Relaxed structures: I41/a SrZnF4(001) on Fd-3m Ge(100)

1 cell of SrZnF4(001) on 2 of Ge(100), with [010] along [001]; the film is strained by +4.3% and +4.3% in the plane and −4.0% along its normal. The learned potential PET-MAD placed the film on the substrate, for up to three pairs of terminations. DFT then relaxed up to 6 Å on each side of the interface, with the rest of the substrate held and the rest of the film rigid, and the same atoms of each slab alone.

The interface (28 F, 32 Ge, 4 H, 7 Sr and 7 Zn atoms), relaxed in r2SCAN+rVV10:
78
Lattice="4.0008 4.0008 0 -4.0008 4.0008 0 0 0 56" pbc="T T F"
H -1.188 2.007 6.83
H 1.194 2.016 6.825
H -1.188 6.008 6.83
H 1.194 6.016 6.825
Ge 0.005 2.009 7.77
Ge 0.005 6.01 7.77
Ge 0.003 0.008 9.147
Ge 0.003 4.009 9.147
Ge -1.997 4.005 10.556
Ge 2.004 4.005 10.556
Ge -2 2.005 11.977
Ge 2.001 2.005 11.977
Ge 0 2 13.394
Ge 0 6.001 13.394
Ge 0 0 14.808
Ge 0 4.001 14.808
Ge -2 4.001 16.223
Ge 2 4.001 16.223
Ge -2 2 17.637
Ge 2 2 17.637
Ge 0 2 19.052
Ge 0 6.001 19.052
Ge 0 0 20.466
Ge 0 4.001 20.466
Ge -2 4.001 21.881
Ge 2 4.001 21.881
Ge -2 2 23.295
Ge 2 2 23.295
Ge -0.001 2.019 24.651
Ge -0.002 6.015 24.771
Ge 0.005 0.108 26.126
Ge -0.01 3.933 26.138
Ge -2.023 3.933 27.598
Ge 1.986 4.139 27.561
Ge -1.128 6.053 28.57
Ge 1.34 6.035 29.075
F -1.495 6.2 30.578
F -0.272 3.006 30.901
Zn -0.974 4.593 31.602
Sr 2.931 4.802 31.573
F -2.739 4.314 32.374
F 0.63 5.152 32.556
F 2.571 3.15 33.399
F -0.768 2.375 33.497
Zn 0.911 2.838 34.341
Sr 0.896 6.815 34.354
F -2.714 5.152 35.239
F 0.544 4.483 35.294
F -1.445 2.498 36.193
F -0.789 7.161 36.193
Sr -1.118 4.83 37.13
Zn 2.882 4.83 37.133
F 0.552 1.155 38.071
F 1.212 4.502 38.072
F -1.449 3.156 38.962
F -0.789 6.507 38.959
Sr 0.883 2.829 39.902
Zn 0.882 6.83 39.901
F -3.447 4.498 40.841
F 1.21 5.16 40.841
F -0.789 3.16 41.736
F -1.445 6.499 41.735
Zn -1.119 4.83 42.675
Sr 2.883 4.83 42.672
F -2.789 4.502 43.614
F 0.552 5.156 43.613
F -0.797 2.455 44.544
F 2.561 3.208 44.547
Zn 0.882 2.829 45.442
Sr 0.882 6.827 45.477
F 0.477 4.498 46.334
F -2.711 5.16 46.333
F -1.454 2.536 47.385
F -0.775 7.121 47.386
Sr -1.117 4.828 48.212
Zn 2.884 4.828 48.309
F 0.604 0.98 49.092
F 1.165 4.668 49.09

The strained slab of I41/a SrZnF4(001) alone (28 F, 7 Sr and 7 Zn atoms), relaxed in r2SCAN+rVV10:
42
Lattice="4.0008 4.0008 0 -4.0008 4.0008 0 0 0 32" pbc="T T F"
F 2.646 2.648 6.812
F -1.04 3.209 6.814
Zn -1.197 4.929 7.597
Sr 2.802 4.928 7.689
F -2.907 4.59 8.514
F 0.511 5.264 8.517
F -0.867 2.521 9.568
F 2.471 3.334 9.567
Sr 0.802 6.931 10.424
Zn 0.801 2.93 10.457
F 1.18 1.25 11.354
F 0.426 4.608 11.355
F -1.525 2.599 12.289
F 3.132 3.261 12.289
Sr -1.198 4.931 13.226
Zn 2.802 4.93 13.229
F 0.472 1.256 14.167
F 1.132 4.603 14.168
F -1.529 3.257 15.058
F -0.869 6.608 15.055
Sr 0.803 2.93 15.998
Zn 0.802 6.931 15.996
F 0.474 0.598 16.937
F 1.13 5.26 16.937
F 2.475 2.599 17.831
F -0.869 3.261 17.832
Zn -1.199 4.93 18.771
Sr 2.803 4.931 18.768
F -2.869 4.603 19.71
F 0.472 5.257 19.709
F -0.877 2.556 20.64
F 2.481 3.309 20.643
Zn 0.802 2.93 21.538
Sr 0.802 6.928 21.573
F 1.21 1.26 22.429
F 0.397 4.599 22.43
F -1.534 2.637 23.481
F 3.146 3.221 23.482
Sr -1.197 4.928 24.308
Zn 2.804 4.929 24.405
F 0.524 1.081 25.188
F 1.085 4.768 25.186
